Relaxed surfaces of CaTiO3 (I4/mcm)

Miller indices refer to the conventional cell with roughly a = 5.4 Å, c = 7.8 Å. A slab's termination, or an adsorbate's site, needn't be the most stable one. Unless it was free, the lattice is the bulk crystal's, which may come from another functional.

A (100) slab (8 Ca, 24 O and 8 Ti atoms), relaxed in r2SCAN with the first 20 atoms held:
40
Lattice="5.3619 0 0 0 7.7776 0 0 0 25.1162" pbc="T T F"
O 1.645 0 6.359
O 3.717 3.889 6.359
O 0 1.944 7.33
Ca 2.681 1.944 7.282
O 0 5.833 7.33
Ca 2.681 5.833 7.282
Ti 0.204 0 7.37
Ti 5.158 3.889 7.37
O 3.658 0 8.276
O 1.704 3.889 8.276
O 0.987 0 9.017
O 4.375 3.889 9.017
Ti 2.681 0 9.968
Ca 0 1.944 9.968
O 2.681 1.944 9.968
Ti 2.681 3.889 9.968
Ca 0 5.833 9.968
O 2.681 5.833 9.968
O 4.335 0 10.994
O 1.027 3.889 10.994
O 1.659 0 11.636
O 3.703 3.889 11.636
Ca 2.681 1.944 12.627
Ca 2.681 5.833 12.627
Ti 0.074 0 12.681
O 0 1.944 12.665
Ti 5.287 3.889 12.681
O 0 5.833 12.665
O 3.686 0 13.608
O 1.676 3.889 13.608
O 0.994 0 14.35
O 4.368 3.889 14.35
Ti 2.909 0 15.248
Ti 2.453 3.889 15.248
O 2.681 1.944 15.305
O 2.681 5.833 15.305
Ca 0 1.944 15.351
Ca 0 5.833 15.351
O 4.348 0 16.263
O 1.014 3.889 16.263

A (100) slab with CO added as an adsorbate (1 C, 16 Ca, 49 O and 16 Ti atoms), relaxed in r2SCAN with the first 40 atoms held:
82
Lattice="5.3619 7.7776 0 -5.3619 7.7776 0 0 0 25.1162" pbc="T T F"
O -1.645 3.889 6.359
O -3.717 7.778 6.359
O 1.645 7.778 6.359
O -1.645 11.666 6.359
O 0 1.944 7.33
Ca -2.681 5.833 7.282
O 0 5.833 7.33
Ca 2.681 5.833 7.282
Ca -2.681 9.722 7.282
O 0 9.722 7.33
Ca 2.681 9.722 7.282
O 0 13.611 7.33
Ti -0.204 3.889 7.37
Ti -5.158 7.778 7.37
Ti 0.204 7.778 7.37
Ti -0.204 11.666 7.37
O 1.704 3.889 8.276
O -1.704 7.778 8.276
O 3.658 7.778 8.276
O 1.704 11.666 8.276
O -0.987 3.889 9.017
O -4.375 7.778 9.017
O 0.987 7.778 9.017
O -0.987 11.666 9.017
Ca 0 1.944 9.968
Ti -2.681 3.889 9.968
Ti 2.681 3.889 9.968
O -2.681 5.833 9.968
Ca 0 5.833 9.968
O 2.681 5.833 9.968
Ti -2.681 7.778 9.968
Ti 2.681 7.778 9.968
O -2.681 9.722 9.968
Ca 0 9.722 9.968
O 2.681 9.722 9.968
Ca 0 13.611 9.968
O 1.027 3.889 10.994
O -1.027 7.778 10.994
O 4.335 7.778 10.994
O 1.027 11.666 10.994
O -1.66 3.939 11.63
O -3.707 7.824 11.635
O 1.657 7.826 11.636
O -1.653 11.707 11.633
Ca -2.745 5.79 12.64
Ca 2.633 5.798 12.618
Ca -2.623 9.695 12.62
Ca 2.718 9.71 12.638
O -0.13 1.957 12.661
Ti -0.083 3.895 12.673
O 0.124 5.842 12.662
Ti -5.289 7.789 12.675
Ti 0.075 7.779 12.674
O -0.115 9.729 12.677
Ti -0.063 11.673 12.692
O 0.108 13.625 12.673
O 1.665 3.788 13.613
O -1.674 7.676 13.61
O 3.685 7.688 13.61
O 1.661 11.583 13.628
O -1.015 3.993 14.326
O -4.372 7.895 14.343
O 0.991 7.862 14.35
O -1.006 11.761 14.351
Ti 2.453 3.846 15.243
Ti -2.464 7.744 15.241
Ti 2.893 7.738 15.238
Ca -0.095 1.962 15.331
O -2.877 5.847 15.294
Ca 0.073 5.836 15.325
O 2.538 5.829 15.3
O -2.527 9.721 15.304
Ca -0.073 9.721 15.339
O 2.785 9.72 15.29
Ti 2.453 11.637 15.3
Ca 0.051 13.633 15.334
O 1.015 3.809 16.268
O -1.034 7.676 16.269
O 4.325 7.72 16.267
O 0.99 11.594 16.288
C -1.871 4.032 17.51
O -1.742 4.135 18.622

A (100) slab (16 Ca, 48 O and 16 Ti atoms), relaxed in r2SCAN with the first 40 atoms held:
80
Lattice="5.3619 7.7776 0 -5.3619 7.7776 0 0 0 25.1162" pbc="T T F"
O -1.645 3.889 6.359
O -3.717 7.778 6.359
O 1.645 7.778 6.359
O -1.645 11.666 6.359
O 0 1.944 7.33
Ca -2.681 5.833 7.282
O 0 5.833 7.33
Ca 2.681 5.833 7.282
Ca -2.681 9.722 7.282
O 0 9.722 7.33
Ca 2.681 9.722 7.282
O 0 13.611 7.33
Ti -0.204 3.889 7.37
Ti -5.158 7.778 7.37
Ti 0.204 7.778 7.37
Ti -0.204 11.666 7.37
O 1.704 3.889 8.276
O -1.704 7.778 8.276
O 3.658 7.778 8.276
O 1.704 11.666 8.276
O -0.987 3.889 9.017
O -4.375 7.778 9.017
O 0.987 7.778 9.017
O -0.987 11.666 9.017
Ca 0 1.944 9.968
Ti -2.681 3.889 9.968
Ti 2.681 3.889 9.968
O -2.681 5.833 9.968
Ca 0 5.833 9.968
O 2.681 5.833 9.968
Ti -2.681 7.778 9.968
Ti 2.681 7.778 9.968
O -2.681 9.722 9.968
Ca 0 9.722 9.968
O 2.681 9.722 9.968
Ca 0 13.611 9.968
O 1.027 3.889 10.994
O -1.027 7.778 10.994
O 4.335 7.778 10.994
O 1.027 11.666 10.994
O -1.657 3.843 11.634
O -3.705 7.733 11.634
O 1.657 7.732 11.634
O -1.656 11.621 11.634
Ca -2.63 5.861 12.624
Ca 2.733 5.861 12.625
Ca -2.733 9.75 12.624
Ca 2.63 9.749 12.624
O 0.116 1.933 12.668
Ti -0.077 3.883 12.681
O -0.117 5.822 12.666
Ti -5.285 7.771 12.681
Ti 0.077 7.771 12.682
O 0.117 9.711 12.667
Ti -0.076 11.659 12.681
O -0.115 13.6 12.667
O 1.671 3.981 13.609
O -1.671 7.869 13.608
O 3.691 7.868 13.609
O 1.672 11.757 13.608
O -0.999 3.791 14.347
O -4.362 7.679 14.346
O 0.998 7.678 14.346
O -0.999 11.568 14.346
Ti 2.454 3.924 15.244
Ti -2.454 7.813 15.243
Ti 2.909 7.812 15.244
Ti 2.454 11.702 15.243
Ca 0.074 1.935 15.349
O -2.538 5.83 15.297
O 2.826 5.83 15.298
O -2.825 9.719 15.297
O 2.536 9.718 15.297
Ca -0.074 5.823 15.352
Ca 0.074 9.712 15.351
Ca -0.072 13.6 15.351
O 1.02 3.962 16.264
O -1.02 7.851 16.264
O 4.343 7.851 16.264
O 1.02 11.738 16.264

A (100) slab (16 Ca, 48 O and 16 Ti atoms), relaxed in HSE06+D4 with the first 40 atoms held:
80
Lattice="5.3619 7.7776 0 -5.3619 7.7776 0 0 0 25.1162" pbc="T T F"
O -1.645 3.889 6.359
O -3.717 7.778 6.359
O 1.645 7.778 6.359
O -1.645 11.666 6.359
O 0 1.944 7.33
Ca -2.681 5.833 7.282
O 0 5.833 7.33
Ca 2.681 5.833 7.282
Ca -2.681 9.722 7.282
O 0 9.722 7.33
Ca 2.681 9.722 7.282
O 0 13.611 7.33
Ti -0.204 3.889 7.37
Ti -5.158 7.778 7.37
Ti 0.204 7.778 7.37
Ti -0.204 11.666 7.37
O 1.704 3.889 8.276
O -1.704 7.778 8.276
O 3.658 7.778 8.276
O 1.704 11.666 8.276
O -0.987 3.889 9.017
O -4.375 7.778 9.017
O 0.987 7.778 9.017
O -0.987 11.666 9.017
Ca 0 1.944 9.968
Ti -2.681 3.889 9.968
Ti 2.681 3.889 9.968
O -2.681 5.833 9.968
Ca 0 5.833 9.968
O 2.681 5.833 9.968
Ti -2.681 7.778 9.968
Ti 2.681 7.778 9.968
O -2.681 9.722 9.968
Ca 0 9.722 9.968
O 2.681 9.722 9.968
Ca 0 13.611 9.968
O 1.027 3.889 10.994
O -1.027 7.778 10.994
O 4.335 7.778 10.994
O 1.027 11.666 10.994
O -1.651 3.842 11.612
O -3.71 7.731 11.612
O 1.652 7.731 11.612
O -1.651 11.62 11.612
O 0.123 1.933 12.641
O -0.123 5.822 12.641
Ca -2.622 5.866 12.598
Ca 2.741 5.866 12.598
O 0.123 9.71 12.641
Ca -2.74 9.754 12.598
Ca 2.622 9.754 12.598
O -0.123 13.599 12.641
Ti -0.074 3.886 12.654
Ti -5.288 7.774 12.654
Ti 0.074 7.774 12.654
Ti -0.074 11.663 12.654
O 1.665 3.99 13.568
O -1.665 7.878 13.568
O 3.697 7.878 13.568
O 1.665 11.767 13.568
O -0.994 3.786 14.309
O -4.368 7.675 14.309
O 0.994 7.675 14.309
O -0.994 11.564 14.309
Ti 2.458 3.932 15.181
O -2.522 5.833 15.218
O 2.84 5.833 15.218
Ti -2.458 7.82 15.181
Ti 2.904 7.82 15.181
O -2.84 9.722 15.218
O 2.522 9.722 15.218
Ti 2.457 11.709 15.181
Ca 0.083 1.936 15.305
Ca -0.082 5.825 15.305
Ca 0.082 9.714 15.305
Ca -0.083 13.603 15.305
O 1.052 3.977 16.211
O -1.052 7.866 16.211
O 4.31 7.866 16.211
O 1.052 11.755 16.211

A (100) slab with CO added as an adsorbate (1 C, 16 Ca, 49 O and 16 Ti atoms), relaxed in HSE06+D4 with the first 40 atoms held:
82
Lattice="5.3619 7.7776 0 -5.3619 7.7776 0 0 0 25.1162" pbc="T T F"
O -1.645 3.889 6.359
O -3.717 7.778 6.359
O 1.645 7.778 6.359
O -1.645 11.666 6.359
O 0 1.944 7.33
Ca -2.681 5.833 7.282
O 0 5.833 7.33
Ca 2.681 5.833 7.282
Ca -2.681 9.722 7.282
O 0 9.722 7.33
Ca 2.681 9.722 7.282
O 0 13.611 7.33
Ti -0.204 3.889 7.37
Ti -5.158 7.778 7.37
Ti 0.204 7.778 7.37
Ti -0.204 11.666 7.37
O 1.704 3.889 8.276
O -1.704 7.778 8.276
O 3.658 7.778 8.276
O 1.704 11.666 8.276
O -0.987 3.889 9.017
O -4.375 7.778 9.017
O 0.987 7.778 9.017
O -0.987 11.666 9.017
Ca 0 1.944 9.968
Ti -2.681 3.889 9.968
Ti 2.681 3.889 9.968
O -2.681 5.833 9.968
Ca 0 5.833 9.968
O 2.681 5.833 9.968
Ti -2.681 7.778 9.968
Ti 2.681 7.778 9.968
O -2.681 9.722 9.968
Ca 0 9.722 9.968
O 2.681 9.722 9.968
Ca 0 13.611 9.968
O 1.027 3.889 10.994
O -1.027 7.778 10.994
O 4.335 7.778 10.994
O 1.027 11.666 10.994
O -1.651 3.843 11.613
O -3.714 7.739 11.61
O 1.654 7.73 11.607
O -1.649 11.622 11.612
Ti -0.073 3.889 12.649
O -0.123 5.823 12.637
Ca -2.631 5.869 12.59
Ca 2.749 5.877 12.609
Ti 0.081 7.774 12.649
O 0.127 9.709 12.636
Ca 2.641 9.734 12.607
Ca -2.743 9.751 12.591
Ti -0.071 11.657 12.649
O -0.106 13.597 12.647
O 0.112 1.938 12.65
Ti -5.3 7.773 12.665
O 1.669 3.993 13.571
O -1.66 7.879 13.573
O 3.705 7.861 13.586
O 1.672 11.755 13.571
O -0.987 3.806 14.311
O -4.359 7.686 14.308
O 1.01 7.675 14.287
O -0.986 11.554 14.305
Ti 2.466 3.93 15.182
O -2.537 5.838 15.228
O 2.878 5.824 15.227
Ti -2.454 7.825 15.183
Ti 2.913 7.812 15.237
O -2.836 9.725 15.232
O 2.573 9.724 15.223
Ti 2.469 11.708 15.179
Ca 0.081 1.948 15.294
Ca -0.082 5.831 15.279
Ca 0.097 9.707 15.284
Ca -0.054 13.592 15.29
O 1.06 3.996 16.214
O -1.041 7.864 16.212
O 4.352 7.859 16.227
O 1.062 11.73 16.213
C 1.883 7.647 17.5
O 1.777 7.557 18.61

A (100) slab with OH added as an adsorbate (6 Ca, 1 H, 19 O and 6 Ti atoms, net moment 1 μB), relaxed in r2SCAN with the first 18 atoms held:
32
Lattice="5.3619 0 0 0 7.7776 0 0 0 22.4353" pbc="T T F"
O 1.679 0 6.329
O 3.683 3.889 6.329
Ti 0.22 0 7.311
O 0 1.944 7.259
Ca 2.681 1.944 7.289
Ti 5.142 3.889 7.311
O 0 5.833 7.259
Ca 2.681 5.833 7.289
O 3.694 0 8.297
O 1.667 3.889 8.297
O 1.027 0 8.941
O 4.335 3.889 8.941
Ti 2.681 0 9.968
Ca 0 1.944 9.968
O 2.681 1.944 9.968
Ti 2.681 3.889 9.968
Ca 0 5.833 9.968
O 2.681 5.833 9.968
O 0.986 3.879 10.934
O 4.344 0.006 10.957
O 1.633 0.032 11.594
O 3.66 3.907 11.688
O 5.015 2.068 12.608
Ti 0.171 3.943 12.563
O 0.038 5.83 12.597
Ca 2.565 5.889 12.695
Ti 5.158 7.724 12.687
Ca 2.595 1.796 12.839
O 1.568 3.802 13.614
O 3.69 7.639 13.625
O 1.001 0.624 14.115
H 0.53 0.872 14.915

A (100) slab with OH added as an adsorbate (6 Ca, 1 H, 19 O and 6 Ti atoms, net moment 1 μB), relaxed in r2SCAN with the first 18 atoms held:
32
Lattice="5.3619 0 0 0 7.7776 0 0 0 22.4353" pbc="T T F"
O 1.679 0 6.329
O 3.683 3.889 6.329
Ti 0.22 0 7.311
O 0 1.944 7.259
Ca 2.681 1.944 7.289
Ti 5.142 3.889 7.311
O 0 5.833 7.259
Ca 2.681 5.833 7.289
O 3.694 0 8.297
O 1.667 3.889 8.297
O 1.027 0 8.941
O 4.335 3.889 8.941
Ti 2.681 0 9.968
Ca 0 1.944 9.968
O 2.681 1.944 9.968
Ti 2.681 3.889 9.968
Ca 0 5.833 9.968
O 2.681 5.833 9.968
O 0.987 3.865 10.916
O 4.345 7.767 10.933
O 1.645 0.057 11.595
O 3.646 3.974 11.689
O 4.994 2.073 12.527
Ti 0.176 3.908 12.548
O 0.024 5.817 12.546
Ti 5.174 7.741 12.668
Ca 2.587 1.759 12.943
Ca 2.467 5.984 12.889
O 1.561 3.809 13.63
O 3.755 7.667 13.676
O 1.119 0.287 14.12
H 0.68 0.359 14.97

A (100) slab with OH added as an adsorbate (6 Ca, 1 H, 19 O and 6 Ti atoms, net moment 1 μB), relaxed in r2SCAN with the first 18 atoms held:
32
Lattice="5.3619 0 0 0 7.7776 0 0 0 22.4353" pbc="T T F"
O 1.679 0 6.329
O 3.683 3.889 6.329
Ti 0.22 0 7.311
O 0 1.944 7.259
Ca 2.681 1.944 7.289
Ti 5.142 3.889 7.311
O 0 5.833 7.259
Ca 2.681 5.833 7.289
O 3.694 0 8.297
O 1.667 3.889 8.297
O 1.027 0 8.941
O 4.335 3.889 8.941
Ti 2.681 0 9.968
Ca 0 1.944 9.968
O 2.681 1.944 9.968
Ti 2.681 3.889 9.968
Ca 0 5.833 9.968
O 2.681 5.833 9.968
O 0.968 3.889 10.901
O 4.288 0 11.022
O 1.596 0.001 11.562
O 3.618 3.89 11.645
Ti 0.152 3.891 12.54
O 5.203 1.986 12.556
O 5.211 5.795 12.559
Ca 2.632 1.889 12.686
Ca 2.633 5.888 12.684
Ti 5.209 0 12.869
O 1.59 3.885 13.551
O 3.627 7.776 13.656
O 1.068 0.013 14.267
H 2.029 0.004 14.423

A (100) slab (6 Ca, 18 O and 6 Ti atoms), relaxed in r2SCAN with the first 18 atoms held:
30
Lattice="5.3619 0 0 0 7.7776 0 0 0 22.4353" pbc="T T F"
O 1.679 0 6.329
O 3.683 3.889 6.329
Ti 0.22 0 7.311
O 0 1.944 7.259
Ca 2.681 1.944 7.289
Ti 5.142 3.889 7.311
O 0 5.833 7.259
Ca 2.681 5.833 7.289
O 3.694 0 8.297
O 1.667 3.889 8.297
O 1.027 0 8.941
O 4.335 3.889 8.941
Ti 2.681 0 9.968
Ca 0 1.944 9.968
O 2.681 1.944 9.968
Ti 2.681 3.889 9.968
Ca 0 5.833 9.968
O 2.681 5.833 9.968
O 0.99 3.888 10.922
O 4.372 7.777 10.922
O 1.689 0.003 11.652
O 3.673 3.892 11.653
Ca 2.684 1.945 12.644
O 5.358 1.945 12.617
Ti 0.209 3.888 12.572
O 0.006 5.834 12.617
Ca 2.677 5.834 12.644
Ti 5.152 7.777 12.572
O 1.655 3.887 13.576
O 3.706 7.776 13.575
